Relaxed surfaces of GaIn4Na5Mg10Te20 (I-4)

Miller indices refer to the conventional cell with roughly a = 15.0 Å, c = 12.4 Å. A slab's termination, or an adsorbate's site, needn't be the most stable one. Unless it was free, the lattice is the bulk crystal's, which may come from another functional.

A (310) slab (3 Ga, 12 In, 30 Mg, 15 Na and 60 Te atoms), relaxed in r2SCAN+rVV10 with the first 40 atoms held:
120
Lattice="12.3506 0 0 -6.1753 23.7991 0 0 0 27.0023" pbc="T T F"
Na 6.218 0.025 12.204
In 12.338 0 12.241
Te 4.521 2.505 12.17
Na 0.043 4.735 12.23
In 6.163 4.76 12.193
Te 4.493 6.993 12.18
Te -1.589 7.26 12.233
In 0.013 9.544 12.217
Na 6.132 9.506 12.192
Te -1.65 11.783 12.221
Te 4.663 12.135 12.217
Na 0 14.279 12.217
Ga 6.175 14.279 12.217
Te 4.663 16.424 12.218
Te -1.65 16.776 12.213
In 0.013 19.015 12.217
Na 6.132 19.052 12.242
Te -1.589 21.299 12.202
Te 10.696 2.255 12.264
Te 4.493 21.566 12.255
Te 1.682 9.557 14.45
Te 7.688 14.279 14.362
Te 7.764 4.775 14.477
Te 1.655 18.992 14.472
Te -4.526 23.795 14.481
Mg 3.157 2.344 14.61
Mg 9.191 2.37 14.627
Mg 3.088 7.14 14.597
Mg 9.263 7.14 14.597
Mg 3.157 11.935 14.584
Mg 9.191 11.91 14.567
Mg -3.157 16.646 14.561
Mg 3.16 16.63 14.587
Mg -3.015 21.449 14.607
Mg 3.018 21.433 14.633
Te 1.682 4.722 14.744
Te 7.764 9.504 14.718
Te 1.65 14.284 14.713
Te -4.521 19.087 14.722
Te 7.688 0.001 14.832
Te 4.332 2.295 7.318
Te 4.34 7.221 7.309
Te 4.444 11.853 7.347
Te 4.422 16.716 7.332
Te 4.384 21.369 7.34
Na 0.076 0.033 7.406
Te 10.695 2.6 7.41
Na 6.173 4.757 7.425
Te -1.653 6.932 7.408
Te -1.866 11.972 7.389
Na 6.346 14.293 7.404
Te -1.88 16.558 7.383
Te -1.786 21.48 7.359
Na 0.027 9.526 7.469
Na 0.02 18.988 7.491
In 5.591 0.009 8.006
In 5.601 9.504 7.999
In -0.61 14.269 8.042
In 5.597 19.051 7.997
Ga -0.55 4.765 8.071
Te 7.817 0.037 9.626
Te 1.525 4.767 9.589
Te 7.797 9.459 9.66
Te 1.613 14.285 9.666
Te -4.595 19.053 9.701
Mg 3.052 2.399 9.775
Mg 9.331 2.409 9.818
Mg 3.057 7.132 9.765
Mg 9.34 7.107 9.82
Mg 3.189 11.962 9.817
Mg 3.189 16.611 9.815
Mg -3.144 16.652 9.849
Mg -3.063 21.404 9.816
Mg 3.113 21.441 9.805
Mg 9.21 11.884 9.852
Te 7.817 4.761 9.954
Te 1.692 9.581 9.984
Te 1.711 19.004 9.995
Te -4.544 23.786 9.988
Te 7.721 14.269 10.098
Te 4.735 2.194 16.911
Te 10.786 2.421 16.919
Te -1.523 7.055 16.912
Te 4.61 7.216 16.932
Te 4.643 11.849 16.947
Te -1.587 11.969 16.874
Te -1.594 16.566 16.868
Te 4.666 16.743 16.938
Te 4.605 21.375 16.932
Te -1.433 21.599 16.907
Ga 6.19 0 17.003
In 0.033 4.723 17.019
In 6.194 9.521 17.042
In 0.006 14.271 16.991
In 6.215 19.08 17.022
Na 6.326 4.756 17.226
Na 0.196 9.536 17.17
Na 6.415 14.288 17.2
Na 0.139 19.018 17.176
Na -5.955 23.796 17.237
Mg 2.617 21.28 18.848
Mg 2.798 2.22 18.894
Mg 8.819 2.503 18.856
Mg 8.902 6.994 18.894
Mg 2.684 7.271 18.908
Mg 2.694 11.768 18.902
Mg 8.899 12.033 18.912
Mg -3.453 16.535 18.909
Mg 2.696 16.798 18.876
Mg -3.364 21.584 18.894
Te 7.555 -0.002 19.238
Te 1.563 4.72 19.363
Te 7.719 9.511 19.385
Te 1.496 14.284 19.356
Te -4.59 19.081 19.356
Te 1.561 19.026 19.848
Te 1.678 -0.001 19.889
Te 7.786 4.759 19.875
Te 1.582 9.524 19.865
Te 7.815 14.284 19.89

A (100) slab (2 Ga, 8 In, 20 Mg, 10 Na and 40 Te atoms), relaxed in r2SCAN+rVV10 with the first 36 atoms held:
80
Lattice="12.3506 0 0 0 15.0519 0 0 0 29.8828" pbc="T T F"
Te 7.858 9.866 11.803
Te 10.838 2.034 11.857
Te 4.526 2.369 11.964
Te 1.589 9.731 12.04
In 6.188 4.492 12.676
Na 12.307 4.52 12.712
Mg 3.015 12.06 12.659
Mg 9.332 12.08 12.682
Te 1.513 14.373 13.213
Te 4.586 6.664 13.383
Te 10.668 6.901 13.518
Te 7.825 14.267 13.548
Mg 3.018 1.504 14.151
Mg 9.335 1.48 14.17
In 12.338 9.024 14.212
Na 6.218 9.059 14.184
Te 7.83 3.758 14.808
Te 10.696 11.156 14.947
Te 4.521 11.422 14.936
Te 1.655 3.768 15.075
Mg 3.16 6.046 15.713
Mg 9.194 6.022 15.732
Na 0.043 13.519 15.699
In 6.163 13.554 15.671
Te 1.65 8.311 16.335
Te 4.493 0.625 16.364
Te 10.762 0.862 16.499
Te 7.688 8.205 16.67
In 0.013 3.034 17.207
Na 6.132 3.006 17.171
Mg 3.157 10.498 17.201
Mg 9.191 10.517 17.224
Te 7.764 12.847 17.842
Te 10.701 5.157 17.919
Te 4.663 5.492 18.026
Te 1.682 12.712 18.079
Te 10.934 3.536 7.426
Te 7.979 11.29 7.477
Na 7.293 7.182 8.11
Te 7.617 0.953 8.379
Mg 8.761 13.616 8.611
In 11.648 5.728 8.696
Te 10.332 8.104 8.712
Te 4.592 8.536 8.811
Te 1.411 0.775 9.091
Mg 9.285 2.77 9.499
Na 12.242 10.339 9.526
In 6.329 10.557 9.504
Mg 2.408 3.071 10.205
Te 1.596 5.621 10.325
Te 7.83 5.11 10.507
Te 10.854 12.957 10.452
Te 4.837 12.743 10.737
Mg 3.235 14.857 10.831
Na 6.643 0.232 11.024
Ga 12.232 0.007 11.114
Mg 3.351 7.737 11.099
Mg 9.21 7.513 11.206
Mg 3.035 0.013 18.677
Ga 6.057 7.519 18.768
Mg 9.527 14.841 18.784
Na 0.467 7.294 18.859
Mg 9.41 7.721 19.052
Te 11.013 9.835 19.146
Te 1.655 2.416 19.375
Te 4.679 9.621 19.431
Te 7.771 1.905 19.558
Mg 8.583 4.455 19.677
Mg 3.11 4.756 20.384
In 0.154 12.021 20.378
Na 6.067 12.239 20.357
Te 7.587 6.751 20.792
Te 10.767 14.042 21.071
In 5.473 1.798 21.187
Te 4.157 14.474 21.171
Mg 2.586 8.962 21.272
Te 1.442 6.573 21.504
Na 1.118 0.344 21.772
Te 1.804 11.288 22.406
Te 4.758 3.99 22.457

A (122) slab (5 Ga, 20 In, 50 Mg, 25 Na and 100 Te atoms), relaxed in r2SCAN+rVV10 with the first 40 atoms held:
200
Lattice="19.4704 0 0 -7.8343 31.5816 0 0 0 24.2753" pbc="T T F"
Te 10.636 1.546 11.989
Te 6.368 2.856 11.989
Te 13.137 7.891 12.035
Te 15.327 14.183 12.041
Te -1.839 20.464 11.961
Te 0.466 26.869 11.97
Mg 17.627 0.679 12.124
In 13.331 2.244 12.145
Mg 9.01 3.817 12.063
Te 1.872 4.632 12.125
Mg 0.423 7.033 12.09
Ga 15.669 8.575 12.124
Te 8.81 9.226 12.138
Te 4.259 10.882 12.141
Na 7.146 11.724 12.138
In -1.449 14.9 12.122
Te 11.055 15.576 12.093
Mg 13.71 16.47 12.124
Na 9.4 18.087 12.098
In 0.85 21.189 12.104
Te 13.405 21.872 12.149
Te 8.873 23.548 12.104
Na 11.751 24.365 12.124
Mg 7.434 25.941 12.052
In 3.166 27.547 12.127
Mg -1.149 29.155 12.084
Te 11.167 29.822 12.075
Na -5.423 30.664 12.087
Na 4.775 5.405 12.175
Te 17.153 6.412 12.214
Mg 11.456 10.143 12.152
Te 0.161 12.624 12.243
Mg 2.876 13.318 12.168
Mg 5.165 19.588 12.187
Mg -3.419 22.764 12.199
Te 4.729 25.239 12.223
Te -3.765 28.159 12.169
Te 6.547 17.139 12.26
Te 2.456 18.914 12.256
Te 7.093 31.545 12.315
Te 17.622 6.332 7.091
Te 0.47 12.637 7.078
Te 2.759 18.947 7.071
Te 7.46 31.563 7.127
Te 5.299 25.338 7.166
Te 11 0.866 7.29
Te 13.362 7.185 7.345
Te -1.545 19.837 7.27
Te 0.94 26.13 7.336
Te 8.771 9.16 7.418
Te 15.665 13.411 7.374
Te 11.082 15.474 7.408
Te 13.354 21.828 7.427
Te 4.591 10.779 7.546
Te -3.671 28.105 7.465
Te 11.655 29.777 7.536
Te 6.447 2.736 7.605
Na 9.45 3.409 7.611
Te 2.309 4.461 7.556
Na 11.786 9.729 7.57
Na 14.101 15.974 7.61
Te 6.899 17.085 7.605
Na -3.103 22.385 7.621
Te 9.133 23.563 7.568
Na -0.651 28.673 7.631
Mg 0.852 20.714 8.045
In 17.757 0.246 8.143
Mg 13.385 1.753 8.088
In 0.609 6.547 8.132
Mg 15.742 8.079 8.146
Mg -1.427 14.383 8.084
Mg 3.317 27.059 8.118
Mg 7.244 11.241 8.19
In 2.911 12.871 8.153
Mg 9.568 17.559 8.202
In 5.198 19.175 8.155
Mg 11.827 23.912 8.194
Ga 7.578 25.522 8.174
Mg -5.156 30.224 8.223
Mg 4.949 4.873 8.301
Na 16.811 4.731 9.608
Na -0.386 11.062 9.6
Na 1.966 17.371 9.606
Na 4.312 23.674 9.573
In 8.4 7.749 9.748
In 10.699 14.048 9.73
Mg -2.328 18.851 9.675
Te 10.227 19.726 9.727
Mg 0.061 25.169 9.726
Na 6.65 29.991 9.663
Mg 2.306 31.529 9.699
Te 3.414 0.758 9.802
Ga 6.017 1.411 9.771
Mg 12.592 6.234 9.768
Te 5.642 7.044 9.806
Mg 14.871 12.49 9.803
Te 7.94 13.357 9.76
Te -0.871 16.412 9.849
In 12.995 20.4 9.753
Mg 8.587 21.954 9.826
Te 1.473 22.699 9.841
Te 12.597 26.001 9.764
In -4.107 26.675 9.773
Te 8.271 27.382 9.792
Mg 10.964 28.222 9.782
Te 18.497 2.188 9.926
Mg 1.723 2.965 9.87
Te 13.98 3.745 9.886
Te 9.886 5.408 9.91
Te 1.31 8.523 9.893
Mg 4.005 9.276 9.855
Te 12.166 11.693 9.911
Te 3.627 14.823 9.934
Mg 6.318 15.593 9.922
Te 14.447 18.029 9.891
Te 3.783 29.099 9.892
Te -0.427 30.781 9.892
Te 16.282 10.016 10.025
Te 5.925 21.103 9.959
Te -2.637 24.326 9.971
Te 16.137 10.066 14.226
Mg 5.531 1.53 14.325
Te 18.022 2.414 14.312
Te 9.367 5.499 14.285
Te 0.882 8.668 14.334
Te 11.713 11.89 14.329
Te 14.087 18.12 14.349
Te 1.365 22.792 14.331
Te 7.874 27.599 14.299
Te -0.737 30.79 14.317
Te 2.838 0.897 14.44
Te 13.828 3.811 14.397
Mg 7.87 7.872 14.411
Te 7.421 13.629 14.443
Mg 10.137 14.211 14.367
Te 3.367 15.045 14.358
Te -0.918 16.434 14.39
Mg 12.585 20.476 14.429
Te 5.591 21.32 14.369
Te 3.686 29.066 14.408
In 1.201 3.227 14.5
Mg 16.502 4.799 14.483
Te 5.188 7.207 14.528
In 3.522 9.514 14.515
Mg -0.655 11.033 14.455
Ga 5.866 15.815 14.477
Mg 1.763 17.389 14.546
Te 9.888 19.844 14.49
In 8.238 22.164 14.501
Mg 4.062 23.694 14.517
Te -3.106 24.387 14.461
Te 12.185 26.156 14.479
Mg -4.599 26.777 14.46
In 10.511 28.458 14.477
Na 12.284 6.386 14.627
Na -2.47 19.011 14.632
Na -0.191 25.353 14.597
Mg 6.373 29.981 14.573
Na 10.013 0.071 14.651
Na 14.662 12.659 14.68
Mg 6.609 11.541 16.019
Mg 8.938 17.747 15.961
Mg -5.813 30.409 16.024
In 8.704 3.55 16.091
Mg 4.336 5.128 16.074
Mg 15.29 8.235 16.096
In 10.998 9.928 16.1
Mg -1.858 14.538 16.146
In 13.321 16.177 16.12
Mg 0.447 20.943 16.138
Ga -3.796 22.522 16.075
Mg 11.409 24.078 16.059
In -1.443 28.837 16.101
Mg 13.01 1.902 16.197
Mg 2.846 27.149 16.187
Na 17.057 0.637 16.636
Te 6.059 3.035 16.647
Na 2.17 13.234 16.574
Te 6.403 17.102 16.643
Na 4.517 19.542 16.646
Na -0.089 6.928 16.682
Te 8.35 9.471 16.681
Te 10.672 15.707 16.692
Te 13.219 22.056 16.686
Na 6.953 25.837 16.657
Te -4.08 28.36 16.729
Te 1.825 4.53 16.841
Te 4.123 10.882 16.824
Te 8.902 23.469 16.832
Te 11.137 29.822 16.78
Te 16.53 6.02 16.908
Te -0.669 12.265 16.875
Te 1.648 18.695 16.93
Te 4.104 24.921 16.937
Te 6.402 31.247 16.977
Te 12.714 8.15 17.132
Te -2.183 20.893 17.068
Te 0.248 27.042 17.148
Te 10.416 1.802 17.178
Te 15.045 14.427 17.185
